Relaxed structures: Pb2CdI6

In Pb2CdI6, every Cd atom was replaced by Mg or Zn. Each began in the structure of Pb2CdI6, and the atoms and the lattice relaxed within its symmetry.

Pb2CdI6 (P-31m), relaxed in rVV10 (our DFT code):
{"group": "P-31m", "cell": {"a": 7.842, "c": 6.936}, "sites": [["Cd", "1a", 0, 0, 0], ["I", "6k", 0, 0.3139, 0.2661], ["Pb", "2c", "1/3", "2/3", 0]]}

Pb2CdI6 (P-31m), relaxed in SCAN+rVV10 (VASP):
{"group": "P-31m", "cell": {"a": 7.754, "c": 7.026}, "sites": [["Cd", "1a", 0, 0, 0], ["I", "6k", 0, 0.3129, 0.2573], ["Pb", "2c", "1/3", "2/3", 0]]}

Pb2CdI6 (P-31m), relaxed in rev-vdW-DF2 (CP2K):
{"group": "P-31m", "cell": {"a": 7.89, "c": 7.08}, "sites": [["Cd", "1a", 0, 0, 0], ["I", "6k", 0, 0.3116, 0.2605], ["Pb", "2c", "1/3", "2/3", 0]]}

Pb2MgI6 (P-31m), relaxed in rVV10 (our DFT code):
{"group": "P-31m", "cell": {"a": 7.814, "c": 6.918}, "sites": [["I", "6k", 0, 0.3057, 0.2607], ["Mg", "1a", 0, 0, 0], ["Pb", "2c", "1/3", "2/3", 0]]}

Pb2MgI6 (P-31m), relaxed in r2SCAN+D3(BJ) (our DFT code):
{"group": "P-31m", "cell": {"a": 7.753, "c": 7.026}, "sites": [["I", "6k", 0, 0.306, 0.2519], ["Mg", "1a", 0, 0, 0], ["Pb", "2c", "1/3", "2/3", 0]]}

Pb2MgI6 (P-31m), relaxed in SCAN+rVV10 (VASP):
{"group": "P-31m", "cell": {"a": 7.733, "c": 7.017}, "sites": [["I", "6k", 0, 0.306, 0.2526], ["Mg", "1a", 0, 0, 0], ["Pb", "2c", "1/3", "2/3", 0]]}

Pb2MgI6 (P-31m), relaxed in rev-vdW-DF2 (CP2K):
{"group": "P-31m", "cell": {"a": 7.867, "c": 7.06}, "sites": [["I", "6k", 0, 0.3064, 0.2577], ["Mg", "1a", 0, 0, 0], ["Pb", "2c", "1/3", "2/3", 0]]}

Pb2ZnI6 (P-31m), relaxed in rVV10 (our DFT code):
{"group": "P-31m", "cell": {"a": 7.772, "c": 6.919}, "sites": [["I", "6k", 0, 0.3011, 0.2583], ["Pb", "2c", "1/3", "2/3", 0], ["Zn", "1a", 0, 0, 0]]}

Pb2ZnI6 (P-31m), relaxed in r2SCAN+D3(BJ) (our DFT code):
{"group": "P-31m", "cell": {"a": 7.708, "c": 7.015}, "sites": [["I", "6k", 0, 0.2993, 0.2483], ["Pb", "2c", "1/3", "2/3", 0], ["Zn", "1a", 0, 0, 0]]}

Pb2ZnI6 (P-31m), relaxed in SCAN+rVV10 (VASP):
{"group": "P-31m", "cell": {"a": 7.673, "c": 7.034}, "sites": [["I", "6k", 0, 0.2995, 0.2482], ["Pb", "2c", "1/3", "2/3", 0], ["Zn", "1a", 0, 0, 0]]}

Pb2ZnI6 (P-31m), relaxed in rev-vdW-DF2 (CP2K):
{"group": "P-31m", "cell": {"a": 7.818, "c": 7.044}, "sites": [["I", "6k", 0, 0.2992, 0.2532], ["Pb", "2c", "1/3", "2/3", 0], ["Zn", "1a", 0, 0, 0]]}

Pb2ZnI6 (P-31m), held on the lattice of Pb2CdI6, relaxed in HSE06+D3 (VASP):
{"group": "P-31m", "cell": {"a": 7.828, "c": 7.156}, "sites": [["I", "6k", 0, 0.2987, 0.2385], ["Pb", "2c", "1/3", "2/3", 0], ["Zn", "1a", 0, 0, 0]]}

Pb2ZnI6 (P-31m), held on the lattice of Pb2CdI6, relaxed in rVV10 (our DFT code):
{"group": "P-31m", "cell": {"a": 7.842, "c": 6.936}, "sites": [["I", "6k", 0, 0.3006, 0.2556], ["Pb", "2c", "1/3", "2/3", 0], ["Zn", "1a", 0, 0, 0]]}

Pb2ZnI6 (P-31m), held on the lattice of Pb2CdI6, relaxed in r2SCAN+D3(BJ) (our DFT code):
{"group": "P-31m", "cell": {"a": 7.781, "c": 7.053}, "sites": [["I", "6k", 0, 0.2988, 0.2448], ["Pb", "2c", "1/3", "2/3", 0], ["Zn", "1a", 0, 0, 0]]}

Pb2ZnI6 (P-31m), held on the lattice of Pb2CdI6, relaxed in SCAN+rVV10 (VASP):
{"group": "P-31m", "cell": {"a": 7.754, "c": 7.027}, "sites": [["I", "6k", 0, 0.2991, 0.2461], ["Pb", "2c", "1/3", "2/3", 0], ["Zn", "1a", 0, 0, 0]]}

Pb2ZnI6 (P-31m), held on the lattice of Pb2CdI6, relaxed in rev-vdW-DF2 (CP2K):
{"group": "P-31m", "cell": {"a": 7.89, "c": 7.08}, "sites": [["I", "6k", 0, 0.2987, 0.2496], ["Pb", "2c", "1/3", "2/3", 0], ["Zn", "1a", 0, 0, 0]]}
